Relaxed structures: AgAl3As2Te2

Biaxial strain was applied to AgAl3As2Te2 in the (100) plane. Positive strain is tensile. Indices refer to the conventional cell of the ordered crystal (P-4m2). The atoms and the rest of the lattice relaxed, so that the only stress is the imposed one.

AgAl3As2Te2 (P-4m2), relaxed in PBEsol+D3(BJ) (VASP):
{"group": "P-4m2", "cell": {"a": 4.096, "c": 12.137}, "sites": [["Ag", "1a", 0, 0, 0], ["Al", "1d", 0, 0, 0.5], ["Al", "2f", 0.5, 0.5, 0.2755], ["As", "2g", 0, 0.5, 0.3876], ["Te", "2g", 0, 0.5, 0.856]]}

AgAl3As2Te2 (P-4m2), -1.6% biaxial strain in the (100) plane, relaxed in r2SCAN (our DFT code):
{"group": "Pmm2", "cell": {"a": 4.074, "b": 4.188, "c": 12.215}, "sites": [["Ag", "1a", 0, 0, 0.9977], ["Al", "1a", 0, 0, 0.4992], ["Al", "1d", 0.5, 0.5, 0.2769], ["Al", "1d", 0.5, 0.5, 0.7214], ["As", "1b", 0, 0.5, 0.39], ["As", "1c", 0.5, 0, 0.6124], ["Te", "1b", 0, 0.5, 0.8532], ["Te", "1c", 0.5, 0, 0.1491]]}

AgAl3As2Te2 (P-4m2), -1.6% biaxial strain in the (100) plane, relaxed in PBEsol (our DFT code):
{"group": "Pmm2", "cell": {"a": 4.07, "b": 4.191, "c": 12.055}, "sites": [["Ag", "1a", 0, 0, 0.9975], ["Al", "1a", 0, 0, 0.4991], ["Al", "1d", 0.5, 0.5, 0.2748], ["Al", "1d", 0.5, 0.5, 0.7233], ["As", "1b", 0, 0.5, 0.3891], ["As", "1c", 0.5, 0, 0.6136], ["Te", "1b", 0, 0.5, 0.8571], ["Te", "1c", 0.5, 0, 0.1456]]}

AgAl3As2Te2 (P-4m2), -1.6% biaxial strain in the (100) plane, relaxed in PBEsol+D3(BJ) (VASP):
{"group": "Pmm2", "cell": {"a": 4.031, "b": 4.155, "c": 11.944}, "sites": [["Ag", "1a", 0, 0, 0.9973], ["Al", "1a", 0, 0, 0.499], ["Al", "1d", 0.5, 0.5, 0.2745], ["Al", "1d", 0.5, 0.5, 0.7234], ["As", "1b", 0, 0.5, 0.3891], ["As", "1c", 0.5, 0, 0.6139], ["Te", "1b", 0, 0.5, 0.8577], ["Te", "1c", 0.5, 0, 0.145]]}

AgAl3As2Te2 (P-4m2), -0.8% biaxial strain in the (100) plane, relaxed in r2SCAN (our DFT code):
{"group": "Pmm2", "cell": {"a": 4.107, "b": 4.163, "c": 12.314}, "sites": [["Ag", "1a", 0, 0, 0.9989], ["Al", "1a", 0, 0, 0.4996], ["Al", "1d", 0.5, 0.5, 0.2774], ["Al", "1d", 0.5, 0.5, 0.7218], ["As", "1b", 0, 0.5, 0.3894], ["As", "1c", 0.5, 0, 0.6117], ["Te", "1b", 0, 0.5, 0.8522], ["Te", "1c", 0.5, 0, 0.1489]]}

AgAl3As2Te2 (P-4m2), -0.8% biaxial strain in the (100) plane, relaxed in PBEsol (our DFT code):
{"group": "Pmm2", "cell": {"a": 4.103, "b": 4.163, "c": 12.153}, "sites": [["Ag", "1a", 0, 0, 0.9988], ["Al", "1a", 0, 0, 0.4996], ["Al", "1d", 0.5, 0.5, 0.2753], ["Al", "1d", 0.5, 0.5, 0.7238], ["As", "1b", 0, 0.5, 0.3884], ["As", "1c", 0.5, 0, 0.6129], ["Te", "1b", 0, 0.5, 0.8562], ["Te", "1c", 0.5, 0, 0.1451]]}

AgAl3As2Te2 (P-4m2), -0.8% biaxial strain in the (100) plane, relaxed in PBEsol+D3(BJ) (VASP):
{"group": "Pmm2", "cell": {"a": 4.064, "b": 4.125, "c": 12.041}, "sites": [["Ag", "1a", 0, 0, 0.9987], ["Al", "1a", 0, 0, 0.4995], ["Al", "1d", 0.5, 0.5, 0.275], ["Al", "1d", 0.5, 0.5, 0.724], ["As", "1b", 0, 0.5, 0.3883], ["As", "1c", 0.5, 0, 0.6131], ["Te", "1b", 0, 0.5, 0.8569], ["Te", "1c", 0.5, 0, 0.1445]]}

AgAl3As2Te2 (P-4m2), +0.8% biaxial strain in the (100) plane, relaxed in r2SCAN (our DFT code):
{"group": "Pmm2", "cell": {"a": 4.118, "b": 4.173, "c": 12.513}, "sites": [["Ag", "1a", 0, 0, 0.999], ["Al", "1a", 0, 0, 0.4997], ["Al", "1d", 0.5, 0.5, 0.2778], ["Al", "1d", 0.5, 0.5, 0.7215], ["As", "1b", 0, 0.5, 0.3895], ["As", "1c", 0.5, 0, 0.6115], ["Te", "1b", 0, 0.5, 0.8513], ["Te", "1c", 0.5, 0, 0.1497]]}

AgAl3As2Te2 (P-4m2), +0.8% biaxial strain in the (100) plane, relaxed in PBEsol (our DFT code):
{"group": "Pmm2", "cell": {"a": 4.112, "b": 4.17, "c": 12.349}, "sites": [["Ag", "1a", 0, 0, 0.9989], ["Al", "1a", 0, 0, 0.4996], ["Al", "1d", 0.5, 0.5, 0.2754], ["Al", "1d", 0.5, 0.5, 0.7238], ["As", "1b", 0, 0.5, 0.3883], ["As", "1c", 0.5, 0, 0.6128], ["Te", "1b", 0, 0.5, 0.8556], ["Te", "1c", 0.5, 0, 0.1455]]}

AgAl3As2Te2 (P-4m2), +0.8% biaxial strain in the (100) plane, relaxed in PBEsol+D3(BJ) (VASP):
{"group": "Pmm2", "cell": {"a": 4.07, "b": 4.129, "c": 12.235}, "sites": [["Ag", "1a", 0, 0, 0.9988], ["Al", "1a", 0, 0, 0.4996], ["Al", "1d", 0.5, 0.5, 0.275], ["Al", "1d", 0.5, 0.5, 0.7241], ["As", "1b", 0, 0.5, 0.3882], ["As", "1c", 0.5, 0, 0.6131], ["Te", "1b", 0, 0.5, 0.8564], ["Te", "1c", 0.5, 0, 0.1448]]}

AgAl3As2Te2 (P-4m2), +1.6% biaxial strain in the (100) plane, relaxed in r2SCAN (our DFT code):
{"group": "Pmm2", "cell": {"a": 4.099, "b": 4.206, "c": 12.612}, "sites": [["Ag", "1a", 0, 0, 0.9981], ["Al", "1a", 0, 0, 0.4993], ["Al", "1d", 0.5, 0.5, 0.2777], ["Al", "1d", 0.5, 0.5, 0.721], ["As", "1b", 0, 0.5, 0.3901], ["As", "1c", 0.5, 0, 0.6118], ["Te", "1b", 0, 0.5, 0.8513], ["Te", "1c", 0.5, 0, 0.1507]]}

AgAl3As2Te2 (P-4m2), +1.6% biaxial strain in the (100) plane, relaxed in PBEsol (our DFT code):
{"group": "Pmm2", "cell": {"a": 4.089, "b": 4.203, "c": 12.447}, "sites": [["Ag", "1a", 0, 0, 0.9978], ["Al", "1a", 0, 0, 0.4993], ["Al", "1d", 0.5, 0.5, 0.2751], ["Al", "1d", 0.5, 0.5, 0.7234], ["As", "1b", 0, 0.5, 0.3889], ["As", "1c", 0.5, 0, 0.6133], ["Te", "1b", 0, 0.5, 0.8558], ["Te", "1c", 0.5, 0, 0.1464]]}

AgAl3As2Te2 (P-4m2), +1.6% biaxial strain in the (100) plane, relaxed in PBEsol+D3(BJ) (VASP):
{"group": "Pmm2", "cell": {"a": 4.046, "b": 4.162, "c": 12.332}, "sites": [["Ag", "1a", 0, 0, 0.9977], ["Al", "1a", 0, 0, 0.4992], ["Al", "1d", 0.5, 0.5, 0.2746], ["Al", "1d", 0.5, 0.5, 0.7237], ["As", "1b", 0, 0.5, 0.3888], ["As", "1c", 0.5, 0, 0.6137], ["Te", "1b", 0, 0.5, 0.8567], ["Te", "1c", 0.5, 0, 0.1456]]}

AgAl3As2Te2 (P-4m2), +1.6% biaxial strain in the (100) plane, other dimensions held, relaxed in r2SCAN (our DFT code):
{"group": "Pmm2", "cell": {"a": 4.14, "b": 4.206, "c": 12.612}, "sites": [["Ag", "1a", 0, 0, 0.9988], ["Al", "1a", 0, 0, 0.4996], ["Al", "1d", 0.5, 0.5, 0.278], ["Al", "1d", 0.5, 0.5, 0.7212], ["As", "1b", 0, 0.5, 0.3897], ["As", "1c", 0.5, 0, 0.6114], ["Te", "1b", 0, 0.5, 0.8507], ["Te", "1c", 0.5, 0, 0.1505]]}

AgAl3As2Te2 (P-4m2), +1.6% biaxial strain in the (100) plane, other dimensions held, relaxed in PBEsol (our DFT code):
{"group": "Pmm2", "cell": {"a": 4.136, "b": 4.203, "c": 12.447}, "sites": [["Ag", "1a", 0, 0, 0.9987], ["Al", "1a", 0, 0, 0.4996], ["Al", "1d", 0.5, 0.5, 0.2754], ["Al", "1d", 0.5, 0.5, 0.7237], ["As", "1b", 0, 0.5, 0.3884], ["As", "1c", 0.5, 0, 0.6128], ["Te", "1b", 0, 0.5, 0.8553], ["Te", "1c", 0.5, 0, 0.146]]}

AgAl3As2Te2 (P-4m2), +1.6% biaxial strain in the (100) plane, other dimensions held, relaxed in PBEsol+D3(BJ) (VASP):
{"group": "Pmm2", "cell": {"a": 4.096, "b": 4.162, "c": 12.332}, "sites": [["Ag", "1a", 0, 0, 0.9987], ["Al", "1a", 0, 0, 0.4996], ["Al", "1d", 0.5, 0.5, 0.275], ["Al", "1d", 0.5, 0.5, 0.724], ["As", "1b", 0, 0.5, 0.3883], ["As", "1c", 0.5, 0, 0.6131], ["Te", "1b", 0, 0.5, 0.8562], ["Te", "1c", 0.5, 0, 0.1452]]}
